Relaxed structures: Pmc21 ScAlN2(010) [wurtzite (10-10)] on R-3c CaCO3(10-14)

5 cells of ScAlN2(010) on 2 of CaCO3(10-14), with [001] along [1-210]; the film is strained by +1.5% and −3.1% in the plane and +0.7% along its normal. The learned potential PET-MAD placed the film on the substrate, for up to three pairs of terminations. DFT then relaxed up to 6 Å on each side of the interface, with the rest of the substrate held and the rest of the film rigid, and the same atoms of each slab alone.

The interface (40 Al, 24 C, 24 Ca, 80 N, 72 O and 40 Sc atoms), relaxed in r2SCAN+rVV10:
280
Lattice="5.0064 0 0 0 16.0887 0 0 0 53.76" pbc="T T F"
O 4.182 1.812 6.964
O 0.812 5.827 6.971
O 4.182 9.857 6.964
O 0.812 13.871 6.971
O 1.251 2.42 7.543
O 3.743 6.442 7.544
O 1.251 10.464 7.543
O 3.743 14.487 7.544
C 4.97 2.534 7.639
C 0.024 6.555 7.64
C 4.97 10.579 7.639
C 0.024 14.6 7.64
Ca 2.519 0.426 7.718
Ca 2.481 4.445 7.72
Ca 2.519 8.471 7.718
Ca 2.481 12.489 7.72
O 4.492 3.443 8.443
O 0.503 7.471 8.436
O 4.492 11.487 8.443
O 0.503 15.515 8.436
O 3.112 0.83 9.914
O 1.89 4.855 9.913
O 3.112 8.874 9.914
O 1.89 12.899 9.913
C 2.493 1.647 10.693
O 1.21 1.677 10.701
Ca 4.998 3.685 10.69
C 2.508 5.67 10.694
O 3.791 5.7 10.703
Ca 0.004 7.705 10.689
O 1.21 9.722 10.701
C 2.493 9.692 10.693
Ca 4.998 11.729 10.69
C 2.508 13.714 10.694
O 3.791 13.744 10.703
Ca 0.004 15.749 10.689
O 3.162 2.425 11.465
O 1.838 6.445 11.467
O 3.162 10.469 11.465
O 1.838 14.49 11.467
O 0.645 3.927 12.938
O 4.361 7.949 12.938
O 0.645 11.971 12.938
O 4.361 15.993 12.938
C 0 0.708 13.715
O 1.291 0.708 13.715
Ca 2.503 2.719 13.715
C 0 4.73 13.715
O 3.716 4.73 13.715
Ca 2.503 6.741 13.715
C 0 8.752 13.715
O 1.291 8.752 13.715
Ca 2.503 10.764 13.715
C 0 12.775 13.715
O 3.716 12.775 13.715
Ca 2.503 14.786 13.715
O 4.361 1.512 14.492
O 0.645 5.534 14.492
O 4.361 9.556 14.492
O 0.645 13.578 14.492
O 1.858 3.021 15.953
O 3.149 7.043 15.953
O 1.858 11.065 15.953
O 3.149 15.087 15.953
Ca 0 1.813 16.73
C 2.503 3.824 16.73
O 3.794 3.824 16.73
Ca 0 5.835 16.73
O 1.212 7.846 16.73
C 2.503 7.846 16.73
Ca 0 9.857 16.73
C 2.503 11.868 16.73
O 3.794 11.868 16.73
Ca 0 13.879 16.73
O 1.212 15.89 16.73
C 2.503 15.89 16.73
O 3.149 0.605 17.508
O 1.858 4.627 17.508
O 3.149 8.649 17.508
O 1.858 12.672 17.508
O 0.763 10.256 18.93
O 0.601 2.09 18.986
O 4.373 6.022 18.955
O 4.479 14.107 18.97
O 3.644 2.953 19.599
O 1.282 6.975 19.582
C 4.928 2.912 19.715
C 5.003 6.899 19.659
C 0.103 11.011 19.729
O 3.824 11.024 19.691
Ca 2.568 12.965 19.71
Ca 2.474 0.945 19.805
Ca 2.41 4.949 19.761
Ca 2.547 8.968 19.755
C 0.032 14.936 19.776
O 1.317 14.946 19.915
O 4.351 7.684 20.428
O 0.519 3.679 20.547
O 4.323 15.742 20.464
O 0.732 11.757 20.581
O 1.277 9.206 21.836
O 3.291 5.624 22.023
O 3.448 13.385 22.024
O 1.254 1.503 22.145
O 3.457 1.798 22.122
O 3.446 9.634 22.085
O 1.073 5.745 22.206
C 2.289 2.144 22.493
C 2.233 6.128 22.519
C 2.237 9.742 22.47
C 2.508 13.87 22.738
Ca 4.688 7.609 22.817
Ca 4.812 11.491 22.78
Ca 4.71 15.941 22.768
Ca 4.749 3.761 22.896
O 2.449 15.149 22.981
O 2.173 3.213 23.256
O 1.605 13.136 23.274
O 2.354 7.073 23.443
O 1.978 10.412 23.554
N 4.804 2.351 25.141
N 4.821 5.506 25.118
N 4.816 8.689 25.124
Sc 1.915 15.131 25.143
N 4.826 15.204 25.108
Sc 1.889 2.367 25.235
Sc 1.926 5.587 25.171
Sc 1.92 8.743 25.156
Sc 1.894 11.912 25.169
N 4.777 11.913 25.154
Al 4.369 0.715 26.067
Al 4.364 3.938 26.121
Al 4.371 7.109 26.107
Al 4.357 10.306 26.097
Al 4.373 13.56 26.055
N 2.468 0.684 26.214
N 2.476 13.551 26.245
N 2.467 3.966 26.286
N 2.469 7.128 26.3
N 2.463 10.306 26.3
N 4.97 0.699 27.857
N 4.969 3.917 27.896
N 4.969 7.125 27.889
N 4.965 10.34 27.886
N 4.973 13.57 27.853
Al 1.843 0.689 27.998
Al 1.837 3.927 28.045
Al 1.835 7.133 28.048
Al 1.834 10.34 28.044
Al 1.844 13.565 28.01
N 2.28 2.298 28.955
Sc 4.426 2.297 29.002
N 2.279 5.525 28.984
Sc 4.419 5.524 29.017
N 2.277 8.736 28.985
Sc 4.418 8.737 29.011
N 2.278 11.962 28.967
Sc 4.426 11.962 28.992
N 2.283 15.177 28.954
Sc 4.43 15.175 28.987
Sc 1.92 2.306 31.068
N 4.78 2.308 31.111
Sc 1.92 5.524 31.068
N 4.78 5.526 31.111
Sc 1.92 8.742 31.068
N 4.78 8.743 31.111
Sc 1.92 11.959 31.068
N 4.78 11.961 31.111
Sc 1.92 15.177 31.068
N 4.78 15.179 31.111
Al 4.349 0.695 32.066
Al 4.349 3.913 32.066
Al 4.349 7.13 32.066
Al 4.349 10.348 32.066
Al 4.349 13.566 32.066
N 2.473 0.696 32.198
N 2.473 3.914 32.198
N 2.473 7.131 32.198
N 2.473 10.349 32.198
N 2.473 13.567 32.198
N 4.977 0.698 33.825
N 4.977 3.916 33.825
N 4.977 7.133 33.825
N 4.977 10.351 33.825
N 4.977 13.569 33.825
Al 1.847 0.695 33.958
Al 1.847 3.913 33.958
Al 1.847 7.131 33.958
Al 1.847 10.348 33.958
Al 1.847 13.566 33.958
N 2.275 2.309 34.914
N 2.275 5.527 34.914
N 2.275 8.745 34.914
N 2.275 11.963 34.914
N 2.275 15.181 34.914
Sc 4.426 2.306 34.956
Sc 4.426 5.524 34.956
Sc 4.426 8.742 34.956
Sc 4.426 11.96 34.956
Sc 4.426 15.177 34.956
Sc 1.92 2.306 37.024
Sc 1.92 5.524 37.024
Sc 1.92 8.742 37.024
Sc 1.92 11.959 37.024
Sc 1.92 15.177 37.024
N 4.78 2.308 37.067
N 4.78 5.526 37.067
N 4.78 8.743 37.067
N 4.78 11.961 37.067
N 4.78 15.179 37.067
Al 4.349 0.695 38.022
Al 4.349 3.913 38.022
Al 4.349 7.13 38.022
Al 4.349 10.348 38.022
Al 4.349 13.566 38.022
N 2.473 0.696 38.154
N 2.473 3.914 38.154
N 2.473 7.131 38.154
N 2.473 10.349 38.154
N 2.473 13.567 38.154
N 4.977 0.698 39.781
N 4.977 3.916 39.781
N 4.977 7.133 39.781
N 4.977 10.351 39.781
N 4.977 13.569 39.781
Al 1.847 0.695 39.913
Al 1.847 3.913 39.913
Al 1.847 7.131 39.913
Al 1.847 10.348 39.913
Al 1.847 13.566 39.913
N 2.275 2.309 40.869
Sc 4.426 2.306 40.912
N 2.275 5.527 40.869
Sc 4.426 5.524 40.912
N 2.275 8.745 40.869
Sc 4.426 8.742 40.912
N 2.275 11.963 40.869
Sc 4.426 11.96 40.912
N 2.275 15.181 40.869
Sc 4.426 15.177 40.912
Sc 1.92 2.311 42.972
N 4.782 2.311 43.015
Sc 1.92 5.529 42.972
N 4.782 5.529 43.015
Sc 1.92 8.747 42.972
N 4.782 8.747 43.015
Sc 1.92 11.964 42.972
N 4.782 11.965 43.015
Sc 1.92 15.182 42.972
N 4.782 15.182 43.015
Al 4.345 0.702 43.95
Al 4.345 3.92 43.95
Al 4.345 7.138 43.95
Al 4.345 10.356 43.95
Al 4.345 13.573 43.95
N 2.477 0.702 44.083
N 2.477 3.92 44.083
N 2.477 7.137 44.083
N 2.477 10.355 44.083
N 2.477 13.573 44.083
N 4.99 0.701 45.727
N 4.99 3.918 45.727
N 4.99 7.136 45.727
N 4.99 10.354 45.727
N 4.99 13.572 45.727
Al 1.903 0.7 45.889
Al 1.903 3.918 45.889
Al 1.903 7.136 45.889
Al 1.903 10.353 45.889
Al 1.903 13.571 45.889
N 2.366 2.308 46.756
Sc 4.393 2.31 46.776
N 2.366 5.526 46.756
Sc 4.393 5.528 46.776
N 2.366 8.744 46.756
Sc 4.393 8.746 46.776
N 2.366 11.961 46.756
Sc 4.393 11.963 46.776
N 2.366 15.179 46.756
Sc 4.393 15.181 46.776

The strained slab of Pmc21 ScAlN2(010) [wurtzite (10-10)] alone (40 Al, 80 N and 40 Sc atoms), relaxed in r2SCAN+rVV10:
160
Lattice="5.0064 0 0 0 16.0887 0 0 0 35.84" pbc="T T F"
Sc 1.902 2.343 7.113
Sc 1.902 5.56 7.113
Sc 1.902 8.778 7.113
Sc 1.902 11.996 7.113
Sc 1.902 15.214 7.113
N 4.883 2.343 7.159
N 4.883 5.56 7.159
N 4.883 8.778 7.159
N 4.883 11.996 7.159
N 4.883 15.214 7.159
Al 4.404 0.734 8.023
Al 4.404 3.951 8.023
Al 4.404 7.169 8.023
Al 4.404 10.387 8.023
Al 4.404 13.605 8.023
N 2.477 0.734 8.173
N 2.478 3.951 8.173
N 2.478 7.169 8.173
N 2.478 10.387 8.173
N 2.478 13.605 8.173
N 4.974 0.734 9.827
N 4.974 3.952 9.827
N 4.974 7.17 9.827
N 4.974 10.387 9.827
N 4.974 13.605 9.827
Al 1.839 0.734 9.956
Al 1.839 3.951 9.956
Al 1.839 7.169 9.956
Al 1.839 10.387 9.956
Al 1.839 13.605 9.956
N 2.284 2.343 10.891
Sc 4.428 2.342 10.936
N 2.284 5.561 10.891
Sc 4.428 5.56 10.936
N 2.284 8.778 10.891
Sc 4.428 8.778 10.936
N 2.284 11.996 10.891
Sc 4.428 11.996 10.936
N 2.284 15.214 10.891
Sc 4.428 15.213 10.936
Sc 1.925 2.334 12.998
N 4.785 2.336 13.041
Sc 1.925 5.552 12.998
N 4.785 5.554 13.041
Sc 1.925 8.77 12.998
N 4.785 8.772 13.041
Sc 1.925 11.988 12.998
N 4.785 11.989 13.041
Sc 1.925 15.205 12.998
N 4.785 15.207 13.041
Al 4.354 0.723 13.997
Al 4.354 3.941 13.997
Al 4.354 7.159 13.997
Al 4.354 10.376 13.997
Al 4.354 13.594 13.997
N 2.478 0.724 14.128
N 2.478 3.942 14.128
N 2.478 7.16 14.128
N 2.478 10.377 14.128
N 2.478 13.595 14.128
N 4.982 0.726 15.755
N 4.982 3.944 15.755
N 4.982 7.162 15.755
N 4.982 10.38 15.755
N 4.982 13.597 15.755
Al 1.852 0.724 15.888
Al 1.852 3.942 15.888
Al 1.852 7.159 15.888
Al 1.852 10.377 15.888
Al 1.852 13.595 15.888
N 2.28 2.338 16.844
N 2.28 5.556 16.844
N 2.28 8.773 16.844
N 2.28 11.991 16.844
N 2.28 15.209 16.844
Sc 4.43 2.335 16.886
Sc 4.43 5.553 16.886
Sc 4.43 8.77 16.886
Sc 4.43 11.988 16.886
Sc 4.43 15.206 16.886
Sc 1.925 2.334 18.954
N 4.785 2.336 18.997
Sc 1.925 5.552 18.954
N 4.785 5.554 18.997
Sc 1.925 8.77 18.954
N 4.785 8.772 18.997
Sc 1.925 11.988 18.954
N 4.785 11.989 18.997
Sc 1.925 15.205 18.954
N 4.785 15.207 18.997
Al 4.354 0.723 19.952
Al 4.354 3.941 19.952
Al 4.354 7.159 19.952
Al 4.354 10.376 19.952
Al 4.354 13.594 19.952
N 2.478 0.724 20.084
N 2.478 3.942 20.084
N 2.478 7.16 20.084
N 2.478 10.377 20.084
N 2.478 13.595 20.084
N 4.982 0.726 21.711
N 4.982 3.944 21.711
N 4.982 7.162 21.711
N 4.982 10.38 21.711
N 4.982 13.597 21.711
Al 1.852 0.724 21.844
Al 1.852 3.942 21.844
Al 1.852 7.159 21.844
Al 1.852 10.377 21.844
Al 1.852 13.595 21.844
N 2.28 2.338 22.8
Sc 4.43 2.335 22.842
N 2.28 5.556 22.8
Sc 4.43 5.553 22.842
N 2.28 8.773 22.8
Sc 4.43 8.77 22.842
N 2.28 11.991 22.8
Sc 4.43 11.988 22.842
N 2.28 15.209 22.8
Sc 4.43 15.206 22.842
Sc 1.925 2.34 24.903
N 4.787 2.34 24.945
Sc 1.925 5.557 24.903
N 4.787 5.557 24.945
Sc 1.925 8.775 24.903
N 4.787 8.775 24.945
Sc 1.925 11.993 24.903
N 4.787 11.993 24.945
Sc 1.925 15.211 24.903
N 4.787 15.211 24.945
Al 4.35 0.731 25.88
Al 4.35 3.949 25.88
Al 4.35 7.166 25.88
Al 4.35 10.384 25.88
Al 4.35 13.602 25.88
N 2.481 0.73 26.013
N 2.481 3.948 26.013
N 2.481 7.166 26.013
N 2.481 10.383 26.013
N 2.481 13.601 26.013
N 4.995 0.729 27.658
N 4.995 3.947 27.658
N 4.995 7.165 27.658
N 4.995 10.382 27.658
N 4.995 13.6 27.658
Al 1.908 0.729 27.819
Al 1.908 3.946 27.819
Al 1.908 7.164 27.819
Al 1.908 10.382 27.819
Al 1.908 13.599 27.819
N 2.371 2.337 28.686
Sc 4.398 2.339 28.706
N 2.371 5.554 28.686
Sc 4.398 5.556 28.706
N 2.371 8.772 28.686
Sc 4.398 8.774 28.706
N 2.371 11.99 28.686
Sc 4.398 11.992 28.706
N 2.371 15.207 28.686
Sc 4.398 15.21 28.706
